Relaxed structures from a DFT study of the reaction Hf(NMe2)4 → Hf(NMe2)3* + NMe2* (dissociative adsorption) on bare monoclinic HfO2(-111)

They can include metastable forms and reference structures, such as a clean host or a free molecule. Learned potentials proposed many of the starting structures, and made any amorphous part.

A slab (C8H24Hf37N4O72), relaxed in r2SCAN+rVV10 with the first 36 atoms held:
145
Lattice="11.8704 0 0 -4.9449 11.0328 0 0 0 27.5" pbc="T T F"
O 7.925 3.174 6
O 2.319 6.852 6
O -3.286 10.529 6
O 10.59 0.415 6.448
O 4.985 4.093 6.448
O -0.62 7.771 6.448
O 4.385 0.5 6.553
O -1.22 4.177 6.553
O 5.045 7.855 6.553
O 8.164 0.628 6.949
Hf 9.442 2.306 6.904
O 2.559 4.306 6.949
Hf 3.837 5.984 6.904
O -3.046 7.983 6.949
Hf -1.768 9.662 6.904
O 1.771 1.988 7.136
O 8.036 5.665 7.136
O 2.431 9.343 7.136
Hf 3.791 2.556 7.16
Hf -1.815 6.234 7.16
Hf 4.451 9.911 7.16
Hf 6.25 0.095 7.445
Hf 0.579 0.316 7.425
Hf 0.645 3.773 7.445
Hf 6.844 3.994 7.425
Hf 6.91 7.45 7.445
Hf 1.239 7.671 7.425
O 5.826 2.099 7.943
O 0.221 5.776 7.943
O 6.486 9.454 7.943
O -0.571 2.208 8.154
O 5.695 5.886 8.154
O 0.089 9.564 8.154
O 8.513 3.061 8.492
O 2.908 6.738 8.492
O -2.697 10.416 8.492
O 3.741 2.887 9.122
O -1.88 6.582 9.128
O 4.4 10.241 9.133
O 6.635 0.179 9.499
O 1.028 3.843 9.496
O 7.306 7.542 9.504
O 0.23 0.25 9.738
O 6.499 3.946 9.729
O 0.884 7.636 9.73
Hf 5.491 2.024 10.025
Hf -0.136 5.717 10.046
Hf 6.156 9.371 10.04
O 4.21 0.435 10.215
O -1.389 4.097 10.19
O 4.877 7.788 10.187
Hf -0.286 2.23 10.259
Hf 5.986 5.926 10.27
Hf 0.37 9.608 10.313
O 9.637 1.662 10.55
Hf 8.543 3.538 10.493
Hf 2.931 7.221 10.482
Hf -2.671 10.876 10.504
O 4.05 5.356 10.573
O -1.568 9.036 10.599
Hf 8.375 0.078 10.733
Hf 2.767 3.77 10.711
Hf -2.815 7.423 10.778
O 1.774 1.822 11.048
O 2.424 9.195 11.046
O 8.022 5.517 11.067
O 1.638 5.617 11.221
O 7.218 1.911 11.274
O -3.989 9.272 11.328
O 4.533 2.91 11.619
O -1.128 6.537 11.625
O 5.172 10.232 11.652
O -0.293 2.643 12.267
O 6.015 6.432 12.278
O 0.423 10.115 12.327
O 8.831 3.537 12.594
O 3.233 7.269 12.617
O -2.367 10.901 12.686
O 2.411 3.726 12.771
O 3.077 11.028 12.835
O -3.142 7.371 12.901
Hf 1.381 1.798 13.304
Hf 7.614 1.996 13.318
Hf 7.68 5.46 13.336
Hf 1.987 5.692 13.284
Hf 2.05 9.113 13.276
O 0.839 7.468 13.356
Hf -3.604 9.351 13.392
O 0.213 0.113 13.637
Hf 4.475 3.306 13.564
O 6.501 3.793 13.605
O 0.063 5.083 13.611
Hf 5.111 10.576 13.618
Hf -1.117 6.836 13.712
Hf -1.211 3.457 13.842
O 5.722 1.474 13.897
Hf 5.077 7.157 13.866
O 6.351 8.839 13.875
Hf -0.604 10.983 13.93
O 9.461 1.584 14.236
O 3.266 1.812 14.179
O 3.89 5.285 14.184
O -2.365 5.275 14.316
O 3.898 9.045 14.33
O -1.734 8.953 14.411
O 0.339 2.631 14.756
O 6.591 6.272 14.77
O 0.883 9.727 14.857
H 1.402 5.421 15.615
H 1.845 7.188 15.56
N -0.229 6.774 15.862
C 1.184 6.44 16.011
H -3.329 7.63 15.999
H -3.119 10.838 16.01
N 3.924 0.082 16.164
H 2.324 1.478 16.299
Hf -0.462 8.976 16.394
C 2.553 0.435 16.537
H 4.628 2.053 16.531
H -0.693 4.797 16.481
H 5.872 0.787 16.582
H -2.017 5.957 16.679
H 2.415 10.077 16.737
C 4.835 1.013 16.832
C -0.942 5.837 16.751
H 7.658 8.847 16.939
C -3.427 8.07 16.994
H 1.482 6.382 17.064
N -2.177 8.597 17.492
H 2.381 0.281 17.607
H 8.043 7.273 17.64
C 2.305 9.59 17.706
H -0.641 5.977 17.796
H 3.093 8.823 17.784
N 0.985 9.001 17.841
H 4.724 0.961 17.924
H 2.498 10.329 18.498
C -2.352 9.052 18.857
H -3.224 9.718 18.953
C 0.891 8.282 19.098
H 1.687 7.525 19.184
H -0.067 7.769 19.191
H -1.478 9.605 19.209
H -2.521 8.212 19.55
H 1.001 8.955 19.962

A slab (C8H24Hf37N4O72), relaxed in r2SCAN+rVV10 with the first 36 atoms held:
145
Lattice="11.8704 0 0 -4.9449 11.0328 0 0 0 27.5" pbc="T T F"
O 7.925 3.174 6
O 2.319 6.852 6
O -3.286 10.529 6
O 10.59 0.415 6.448
O 4.985 4.093 6.448
O -0.62 7.771 6.448
O 4.385 0.5 6.553
O -1.22 4.177 6.553
O 5.045 7.855 6.553
O 8.164 0.628 6.949
Hf 9.442 2.306 6.904
O 2.559 4.306 6.949
Hf 3.837 5.984 6.904
O -3.046 7.983 6.949
Hf -1.768 9.662 6.904
O 1.771 1.988 7.136
O 8.036 5.665 7.136
O 2.431 9.343 7.136
Hf 3.791 2.556 7.16
Hf -1.815 6.234 7.16
Hf 4.451 9.911 7.16
Hf 6.25 0.095 7.445
Hf 0.579 0.316 7.425
Hf 0.645 3.773 7.445
Hf 6.844 3.994 7.425
Hf 6.91 7.45 7.445
Hf 1.239 7.671 7.425
O 5.826 2.099 7.943
O 0.221 5.776 7.943
O 6.486 9.454 7.943
O -0.571 2.208 8.154
O 5.695 5.886 8.154
O 0.089 9.564 8.154
O 8.513 3.061 8.492
O 2.908 6.738 8.492
O -2.697 10.416 8.492
O 3.74 2.886 9.122
O -1.879 6.582 9.128
O 4.399 10.24 9.133
O 6.635 0.179 9.499
O 1.027 3.842 9.495
O 7.305 7.541 9.504
O 0.23 0.251 9.736
O 6.499 3.946 9.729
O 0.884 7.636 9.731
Hf 5.492 2.023 10.025
Hf -0.137 5.717 10.047
Hf 6.155 9.371 10.039
O 4.21 0.435 10.215
O -1.389 4.097 10.192
O 4.878 7.788 10.193
Hf -0.286 2.23 10.259
Hf 5.987 5.925 10.27
Hf 0.371 9.608 10.313
O 9.636 1.663 10.55
Hf 8.544 3.538 10.493
Hf 2.931 7.221 10.482
Hf -2.67 10.876 10.503
O 4.049 5.355 10.571
O -1.567 9.036 10.601
Hf 8.375 0.078 10.734
Hf 2.767 3.769 10.71
Hf -2.815 7.422 10.779
O 1.773 1.822 11.047
O 2.423 9.195 11.045
O 8.024 5.517 11.068
O 1.638 5.614 11.22
O 7.219 1.912 11.275
O -3.988 9.272 11.324
O 4.534 2.912 11.619
O -1.129 6.533 11.629
O 5.172 10.239 11.65
O -0.294 2.643 12.268
O 6.013 6.416 12.28
O 0.424 10.12 12.326
O 8.83 3.538 12.596
O 3.234 7.268 12.618
O -2.372 10.903 12.682
O 2.41 3.723 12.77
O 3.078 11.025 12.836
O -3.141 7.371 12.902
Hf 1.379 1.797 13.307
Hf 7.614 1.996 13.32
Hf 7.683 5.46 13.342
Hf 1.988 5.689 13.28
O 0.837 7.466 13.332
Hf 2.045 9.112 13.277
Hf -3.607 9.351 13.387
Hf 4.477 3.302 13.565
O 6.503 3.791 13.618
O 0.066 5.087 13.624
Hf 5.107 10.572 13.617
O 0.214 0.109 13.657
Hf -1.114 6.842 13.717
Hf -1.211 3.458 13.843
O 6.34 8.833 13.844
O 5.721 1.468 13.886
Hf 5.075 7.152 13.863
Hf -0.608 10.977 13.93
O 9.461 1.585 14.236
O 3.263 1.81 14.181
O 3.889 5.281 14.183
O -2.359 5.277 14.32
O 3.894 9.042 14.337
O -1.735 8.967 14.407
O 0.338 2.632 14.759
O 6.592 6.276 14.774
O 0.869 9.699 14.858
H 1.888 7.155 15.497
H 1.419 5.404 15.643
N -0.181 6.798 15.861
H 1.835 0.033 15.998
C 1.225 6.441 15.998
H -3.709 9.014 15.953
N 3.952 0.104 16.167
H 2.476 1.605 16.449
H -0.68 4.817 16.443
Hf -0.483 8.985 16.409
H 4.779 2.034 16.485
C 2.614 0.528 16.584
H 5.945 0.692 16.563
C -0.9 5.855 16.739
H -1.973 6.012 16.688
H 2.566 8.948 16.692
C 4.926 0.99 16.81
H 7.797 7.566 16.88
C -3.625 8.568 16.949
H 1.544 6.43 17.048
N -2.252 8.527 17.392
H 2.429 0.274 17.636
H 7.611 9.176 17.613
C 2.309 9.195 17.722
H -0.573 5.961 17.781
H 4.814 0.975 17.901
N 0.872 9.198 17.93
H 2.739 10.187 17.93
H 2.816 8.48 18.388
C -2.231 7.959 18.732
H -2.752 6.99 18.761
H -1.212 7.789 19.08
C 0.568 9.66 19.271
H -0.499 9.848 19.396
H -2.733 8.616 19.459
H 1.095 10.601 19.487
H 0.877 8.935 20.04

A slab (C8H24Hf37N4O72), relaxed in r2SCAN+rVV10 with the first 36 atoms held:
145
Lattice="11.8704 0 0 -4.9449 11.0328 0 0 0 27.5" pbc="T T F"
O 7.925 3.174 6
O 2.319 6.852 6
O -3.286 10.529 6
O 10.59 0.415 6.448
O 4.985 4.093 6.448
O -0.62 7.771 6.448
O 4.385 0.5 6.553
O -1.22 4.177 6.553
O 5.045 7.855 6.553
O 8.164 0.628 6.949
Hf 9.442 2.306 6.904
O 2.559 4.306 6.949
Hf 3.837 5.984 6.904
O -3.046 7.983 6.949
Hf -1.768 9.662 6.904
O 1.771 1.988 7.136
O 8.036 5.665 7.136
O 2.431 9.343 7.136
Hf 3.791 2.556 7.16
Hf -1.815 6.234 7.16
Hf 4.451 9.911 7.16
Hf 6.25 0.095 7.445
Hf 0.579 0.316 7.425
Hf 0.645 3.773 7.445
Hf 6.844 3.994 7.425
Hf 6.91 7.45 7.445
Hf 1.239 7.671 7.425
O 5.826 2.099 7.943
O 0.221 5.776 7.943
O 6.486 9.454 7.943
O -0.571 2.208 8.154
O 5.695 5.886 8.154
O 0.089 9.564 8.154
O 8.513 3.061 8.492
O 2.908 6.738 8.492
O -2.697 10.416 8.492
O 3.733 2.883 9.125
O -1.881 6.568 9.136
O 4.401 10.235 9.13
O 6.633 0.174 9.498
O 1.026 3.854 9.499
O 7.306 7.537 9.506
O 0.229 0.25 9.737
O 6.494 3.946 9.73
O 0.889 7.63 9.733
Hf 5.487 2.023 10.025
Hf 6.159 9.369 10.034
Hf -0.139 5.716 10.053
O 4.219 0.43 10.237
O -1.392 4.102 10.203
O 4.876 7.786 10.198
Hf -0.287 2.232 10.261
Hf 5.982 5.925 10.272
Hf 0.37 9.599 10.315
O 9.638 1.661 10.548
Hf 8.539 3.533 10.493
Hf 2.931 7.215 10.482
Hf -2.669 10.879 10.502
O 4.036 5.355 10.568
O -1.579 9.032 10.566
Hf 8.375 0.075 10.729
Hf 2.76 3.766 10.723
Hf -2.804 7.416 10.785
O 1.768 1.828 11.037
O 2.436 9.191 11.046
O 8.017 5.512 11.071
O 7.212 1.907 11.266
O 1.617 5.617 11.265
O -3.981 9.265 11.317
O 4.52 2.909 11.619
O 5.185 10.239 11.639
O -1.081 6.574 11.654
O -0.283 2.662 12.268
O 5.984 6.408 12.285
O 0.389 9.981 12.336
O 8.815 3.516 12.586
O 3.17 7.261 12.622
O -2.372 10.927 12.662
O 2.405 3.699 12.792
O 3.08 11.027 12.82
O -3.164 7.344 12.9
Hf 1.395 1.793 13.312
Hf 7.603 1.983 13.315
Hf 7.659 5.44 13.33
Hf 1.982 5.684 13.318
Hf 2.08 9.101 13.296
Hf -3.584 9.35 13.36
O 0.227 0.106 13.624
Hf 4.461 3.27 13.572
O 6.487 3.782 13.628
Hf 5.136 10.581 13.6
O 0.066 5.104 13.727
O 5.689 1.476 13.829
Hf -1.212 3.439 13.846
Hf -1.171 6.842 13.774
O 0.899 7.453 13.846
Hf 5.077 7.153 13.885
O 6.38 8.829 13.879
Hf -0.604 10.934 13.948
O 9.462 1.579 14.233
O 3.869 5.269 14.184
O 3.258 1.779 14.261
O 9.483 5.233 14.296
O -1.676 8.94 14.268
O 3.945 9.046 14.271
O 0.329 2.602 14.762
O 6.588 6.268 14.778
O 1.034 9.971 14.804
H 2.114 0.833 16.04
N -0.969 6.917 16.051
H 0.617 5.513 16.213
H -3.013 10.097 16.158
N -1.002 10.784 16.185
H 2.439 6.315 16.285
H 3.892 7.337 16.275
H -2.802 7.965 16.34
Hf 0.132 8.787 16.335
H 8.924 6.211 16.386
C -2.426 10.957 16.499
H 5.725 0.82 16.573
H -0.972 4.875 16.605
H 3.708 9.707 16.614
H 4.25 1.794 16.693
C -0.328 5.762 16.69
C -2.305 7.049 16.67
C 2.915 7.164 16.778
N 2.104 8.339 16.756
C 4.683 0.805 16.897
C 2.849 9.476 17.261
H 2.222 10.371 17.311
H 2.347 0.023 17.574
H -0.154 5.948 17.757
H 3.183 6.836 17.798
H -2.219 7.079 17.76
H 4.657 0.643 17.982
H -2.267 9.306 18.347
H 3.229 9.297 18.278
N -0.214 8.798 18.394
H 1.627 7.991 19.025
C -1.439 9.225 19.045
C 0.728 8.435 19.44
H -1.331 10.194 19.561
H -1.743 8.498 19.814
H 0.277 7.707 20.131
H 1.02 9.304 20.052

A slab (C8H24Hf37N4O72), relaxed in r2SCAN+rVV10 with the first 36 atoms held:
145
Lattice="11.8704 0 0 -4.9449 11.0328 0 0 0 27.5" pbc="T T F"
O 7.924 3.174 6
O 2.319 6.852 6
O -3.286 10.529 6
O 10.59 0.416 6.448
O 4.985 4.093 6.448
O -0.62 7.771 6.448
O 4.385 0.5 6.553
O -1.22 4.177 6.553
O 5.045 7.855 6.553
O 8.164 0.628 6.949
Hf 9.442 2.306 6.904
O 2.559 4.306 6.949
Hf 3.837 5.984 6.904
O -3.046 7.983 6.949
Hf -1.768 9.662 6.904
O 1.771 1.988 7.136
O 8.036 5.665 7.136
O 2.431 9.343 7.136
Hf 3.79 2.556 7.16
Hf -1.815 6.234 7.16
Hf 4.451 9.911 7.16
Hf 6.25 0.095 7.445
Hf 0.579 0.316 7.425
Hf 0.645 3.773 7.445
Hf 6.844 3.994 7.425
Hf 6.91 7.45 7.445
Hf 1.239 7.671 7.425
O 5.826 2.098 7.943
O 0.221 5.776 7.943
O 6.486 9.454 7.943
O -0.571 2.208 8.154
O 5.695 5.886 8.154
O 0.09 9.564 8.154
O 8.513 3.06 8.492
O 2.908 6.738 8.492
O -2.697 10.416 8.492
O 3.741 2.887 9.123
O -1.88 6.582 9.128
O 4.4 10.241 9.134
O 6.635 0.179 9.499
O 1.028 3.843 9.495
O 7.306 7.542 9.504
O 0.231 0.25 9.738
O 6.499 3.946 9.729
O 0.884 7.636 9.731
Hf 5.491 2.023 10.025
Hf -0.136 5.717 10.046
Hf 6.157 9.371 10.04
O 4.21 0.435 10.215
O -1.389 4.098 10.191
O 4.878 7.789 10.188
Hf -0.286 2.23 10.259
Hf 5.987 5.926 10.27
Hf 0.371 9.608 10.313
Hf 8.544 3.538 10.493
Hf 2.931 7.221 10.482
Hf -2.67 10.876 10.505
O 9.637 1.662 10.55
O 4.05 5.356 10.574
O -1.568 9.037 10.599
Hf 8.375 0.078 10.733
Hf 2.767 3.771 10.711
Hf -2.815 7.423 10.779
O 1.774 1.823 11.047
O 2.424 9.195 11.047
O 8.023 5.517 11.068
O 1.638 5.616 11.222
O 7.219 1.911 11.273
O -3.989 9.272 11.328
O 4.533 2.911 11.619
O -1.128 6.536 11.626
O 5.172 10.233 11.652
O -0.294 2.642 12.267
O 6.015 6.43 12.278
O 0.423 10.115 12.327
O 8.832 3.537 12.594
O 3.233 7.269 12.618
O -2.368 10.902 12.683
O 2.411 3.725 12.771
O 3.078 11.028 12.835
O -3.141 7.371 12.903
Hf 1.38 1.798 13.304
Hf 7.614 1.996 13.318
Hf 7.681 5.46 13.336
Hf 1.988 5.691 13.284
Hf 2.051 9.112 13.276
O 0.839 7.468 13.355
Hf -3.604 9.352 13.392
O 0.215 0.113 13.642
Hf 4.476 3.305 13.564
O 6.501 3.793 13.606
O 0.063 5.084 13.613
Hf 5.111 10.576 13.618
Hf -1.116 6.835 13.714
Hf -1.211 3.457 13.842
O 5.722 1.473 13.893
Hf 5.077 7.156 13.867
O 6.351 8.838 13.874
Hf -0.605 10.981 13.93
O 9.461 1.584 14.237
O 3.266 1.81 14.179
O 3.89 5.285 14.184
O -2.364 5.274 14.317
O 3.898 9.045 14.331
O -1.736 8.96 14.412
O 0.339 2.632 14.756
O 6.591 6.27 14.771
O 0.882 9.723 14.857
H 1.402 5.424 15.618
H 1.845 7.191 15.56
N -0.229 6.778 15.861
C 1.184 6.444 16.012
H -3.335 7.637 15.984
H -3.11 10.867 16.035
N 3.937 0.091 16.168
H 2.353 1.502 16.312
Hf -0.464 8.981 16.397
H 4.666 2.055 16.524
H -0.695 4.804 16.488
C 2.573 0.458 16.552
H 5.895 0.775 16.572
H -2.018 5.966 16.681
H 2.421 10.042 16.739
C 4.863 1.013 16.828
C -0.944 5.845 16.754
H 7.651 8.859 16.92
C -3.437 8.079 16.979
H 1.481 6.389 17.065
N -2.187 8.603 17.48
H 2.411 0.312 17.625
H 8.028 7.285 17.624
C 2.304 9.564 17.712
H -0.643 5.99 17.798
H 3.08 8.786 17.796
H 4.758 0.966 17.92
N 0.976 8.994 17.852
H 2.508 10.307 18.498
C -2.367 9.06 18.845
H -3.239 9.726 18.936
C 0.874 8.285 19.113
H 1.66 7.518 19.203
H -0.09 7.785 19.212
H -1.494 9.615 19.198
H -2.537 8.222 19.539
H 0.993 8.962 19.972

A slab (C8H24Hf37N4O72), relaxed in r2SCAN+rVV10 with the first 36 atoms held:
145
Lattice="11.8704 0 0 -4.9449 11.0328 0 0 0 27.5" pbc="T T F"
O 7.925 3.174 6
O 2.319 6.852 6
O -3.286 10.529 6
O 10.59 0.415 6.448
O 4.985 4.093 6.448
O -0.62 7.771 6.448
O 4.385 0.5 6.553
O -1.22 4.177 6.553
O 5.045 7.855 6.553
O 8.164 0.628 6.949
Hf 9.442 2.306 6.904
O 2.559 4.306 6.949
Hf 3.837 5.984 6.904
O -3.046 7.983 6.949
Hf -1.768 9.662 6.904
O 1.771 1.988 7.136
O 8.036 5.665 7.136
O 2.431 9.343 7.136
Hf 3.791 2.556 7.16
Hf -1.815 6.234 7.16
Hf 4.451 9.911 7.16
Hf 6.25 0.095 7.445
Hf 0.579 0.316 7.425
Hf 0.645 3.773 7.445
Hf 6.844 3.994 7.425
Hf 6.91 7.45 7.445
Hf 1.239 7.671 7.425
O 5.826 2.099 7.943
O 0.221 5.776 7.943
O 6.486 9.454 7.943
O -0.571 2.208 8.154
O 5.695 5.886 8.154
O 0.089 9.564 8.154
O 8.513 3.061 8.492
O 2.908 6.738 8.492
O -2.697 10.416 8.492
O 3.736 2.875 9.13
O -1.877 6.576 9.134
O 4.393 10.245 9.133
O 6.637 0.171 9.504
O 1.03 3.85 9.496
O 7.302 7.535 9.512
O 0.237 0.257 9.736
O 6.492 3.938 9.737
O 0.894 7.633 9.732
Hf 5.502 2.012 10.028
Hf -0.135 5.712 10.048
Hf 6.121 9.392 10.081
O 4.218 0.433 10.247
O -1.393 4.113 10.197
O 4.866 7.772 10.196
Hf -0.284 2.23 10.259
Hf 5.984 5.926 10.258
Hf 0.378 9.611 10.301
Hf 8.539 3.534 10.485
Hf 2.928 7.198 10.468
Hf -2.67 10.877 10.493
O 9.645 1.681 10.551
O 4.028 5.347 10.56
O -1.575 9.036 10.556
Hf 2.761 3.759 10.725
Hf 8.446 0.057 10.793
Hf -2.81 7.425 10.769
O 1.773 1.826 11.056
O 8.017 5.523 11.058
O 2.438 9.19 11.054
O 7.221 1.887 11.284
O 1.601 5.603 11.272
O -3.971 9.269 11.318
O 4.52 2.9 11.636
O -1.072 6.589 11.653
O 5.165 10.216 11.659
O -0.279 2.685 12.257
O 5.966 6.376 12.276
O 0.389 9.978 12.337
O 8.785 3.547 12.566
O 3.106 7.238 12.599
O -2.339 10.915 12.668
O 2.416 3.72 12.808
O -3.165 7.34 12.899
O 3.086 11.016 12.918
Hf 2.154 9.101 13.223
Hf 1.372 1.792 13.311
Hf 7.599 1.999 13.316
Hf 7.638 5.432 13.308
Hf 1.968 5.682 13.341
Hf -3.618 9.354 13.344
O 0.246 0.106 13.58
Hf 4.445 3.287 13.583
O 6.467 3.783 13.643
O 0.051 5.127 13.696
Hf -1.214 6.783 13.744
O 5.673 1.489 13.842
Hf -1.238 3.434 13.827
Hf 5.081 7.144 13.876
O 6.393 8.8 13.863
Hf -0.606 10.996 13.875
Hf 5.137 10.593 13.976
O 0.909 7.499 14.067
O 9.44 1.698 14.232
O 3.843 5.297 14.227
O 3.242 1.782 14.275
O 9.459 5.217 14.289
O -1.612 8.902 14.283
O 3.91 8.908 14.289
O 0.319 2.626 14.748
O 6.586 6.259 14.772
O 1.133 9.988 14.781
Hf 0.025 8.767 15.866
H -3.042 10.053 15.975
N 5.385 10.612 16.038
N -1.022 6.849 16.055
N -1.019 10.685 16.134
H -2.96 7.72 16.186
H 0.718 5.668 16.289
H 5.255 8.521 16.316
H 2.113 0.741 16.35
H 10.363 1.653 16.372
H -0.798 4.771 16.444
C -2.427 10.771 16.527
H 8.965 6.008 16.56
H 5.736 0.606 16.663
C -0.306 5.731 16.662
C -2.354 6.948 16.669
H 4.291 1.638 16.78
C 5.669 9.412 16.793
H 2.796 9.546 16.806
C 4.682 0.625 16.94
C 10.594 0.725 16.886
H 6.752 9.235 16.923
H -0.22 0.778 17.197
N 1.042 8.685 17.62
H -2.562 10.537 17.592
H -2.296 7.184 17.741
H 9.99 0.673 17.806
H -0.261 5.829 17.753
C 2.391 9.21 17.764
H 5.237 9.468 17.803
H 4.601 0.395 18.009
H 3.067 8.441 18.161
H 2.419 10.061 18.462
H -0.516 7.908 18.805
C 0.517 8.251 18.897
H 1.105 7.425 19.323
H 0.531 9.07 19.631

A slab (C8H24Hf37N4O72), relaxed in r2SCAN+rVV10 with the first 36 atoms held:
145
Lattice="11.8704 0 0 -4.9449 11.0328 0 0 0 27.5" pbc="T T F"
O 7.924 3.174 6
O 2.319 6.852 6
O -3.286 10.529 6
O 10.59 0.416 6.448
O 4.985 4.093 6.448
O -0.62 7.771 6.448
O 4.385 0.5 6.553
O -1.22 4.177 6.553
O 5.045 7.855 6.553
O 8.164 0.628 6.949
Hf 9.442 2.306 6.904
O 2.559 4.306 6.949
Hf 3.837 5.984 6.904
O -3.046 7.983 6.949
Hf -1.768 9.662 6.904
O 1.771 1.988 7.136
O 8.036 5.665 7.136
O 2.431 9.343 7.136
Hf 3.79 2.556 7.16
Hf -1.815 6.234 7.16
Hf 4.451 9.911 7.16
Hf 6.25 0.095 7.445
Hf 0.579 0.316 7.425
Hf 0.645 3.773 7.445
Hf 6.844 3.994 7.425
Hf 6.91 7.45 7.445
Hf 1.239 7.671 7.425
O 5.826 2.098 7.943
O 0.221 5.776 7.943
O 6.486 9.454 7.943
O -0.571 2.208 8.154
O 5.695 5.886 8.154
O 0.09 9.564 8.154
O 8.513 3.06 8.492
O 2.908 6.738 8.492
O -2.697 10.416 8.492
O 3.738 2.885 9.123
O -1.883 6.57 9.138
O 4.391 10.249 9.141
O 6.639 0.165 9.499
O 1.026 3.857 9.497
O 7.302 7.527 9.512
O 0.226 0.252 9.741
O 6.501 3.945 9.733
O 0.895 7.626 9.725
Hf 5.508 2.015 10.037
Hf -0.159 5.718 10.074
Hf 6.138 9.378 10.057
O 4.222 0.432 10.237
O -1.402 4.097 10.207
O 4.879 7.778 10.207
Hf -0.274 2.242 10.254
Hf 5.998 5.922 10.268
Hf 0.357 9.592 10.251
Hf 8.528 3.512 10.508
O 4.039 5.359 10.548
Hf 2.946 7.192 10.463
O -1.583 9.035 10.543
Hf -2.681 10.881 10.484
O 9.656 1.669 10.57
Hf 2.766 3.76 10.716
Hf 8.404 0.096 10.778
Hf -2.785 7.403 10.815
O 1.777 1.835 11.027
O 2.413 9.194 11.041
O 8.025 5.507 11.088
O 7.225 1.896 11.278
O 1.635 5.61 11.269
O -3.989 9.259 11.315
O 4.519 2.94 11.602
O -1.097 6.561 11.66
O 5.155 10.216 11.672
O -0.23 2.729 12.245
O 5.984 6.331 12.304
O 0.332 9.933 12.31
O 8.764 3.535 12.626
O 3.238 7.292 12.611
O -2.389 10.933 12.602
O 2.433 3.679 12.82
O 3.074 11.012 12.916
O -3.168 7.355 12.952
Hf 2.073 9.039 13.141
Hf 1.395 1.808 13.326
Hf 7.706 5.408 13.335
Hf 1.98 5.688 13.314
Hf -3.643 9.356 13.354
O 5.59 1.407 13.549
Hf 7.582 1.993 13.451
O 0.227 0.113 13.647
Hf 4.453 3.195 13.567
O 0.891 7.484 13.632
O 6.452 3.76 13.712
Hf 5.159 10.615 13.737
Hf -1.196 3.501 13.802
O 0.094 5.141 13.753
Hf -0.639 10.836 13.793
Hf -1.133 6.916 13.937
Hf 5.101 7.057 13.894
O 6.27 8.805 13.86
O 9.595 1.604 14.091
O 3.847 5.29 14.224
O 3.248 1.669 14.332
O 9.496 5.239 14.326
O -1.808 9.122 14.314
O 3.651 9.059 14.509
O 0.331 2.64 14.748
O 6.604 6.232 14.799
O 1.141 10.081 14.825
N 7.345 1.608 15.812
Hf 2.763 10.464 15.917
H 5.262 1.168 16.035
H 1.348 6.432 16.038
N -0.698 6.883 15.959
H 10.96 1.418 16.112
H 5.678 2.894 16.122
N 5.034 10.562 16.09
H 9.277 2.394 16.217
H 7.952 3.576 16.346
H -2.706 7.383 16.335
C 6.011 1.875 16.381
H 6.288 8.863 16.444
C 8.249 2.534 16.531
H 0.3 5.097 16.562
C 0.41 6.197 16.564
H 4.564 8.517 16.587
H 0.044 0.093 16.716
C 10.896 0.505 16.694
C -1.856 6.891 16.822
C 5.327 9.28 16.771
H -2.195 5.873 17.085
H 0.323 8.96 17.18
H 6.036 1.822 17.475
H 8.2 2.374 17.616
H 0.559 6.505 17.609
H 10.625 0.743 17.733
N 2.09 9.961 17.73
H -1.662 7.432 17.763
H 5.378 9.423 17.857
C 0.828 9.33 18.076
H 0.165 10.038 18.592
H 3.742 10.94 18.605
H 0.988 8.48 18.752
C 2.837 10.394 18.897
H 7.181 0.034 19.524
H 3.15 9.546 19.52
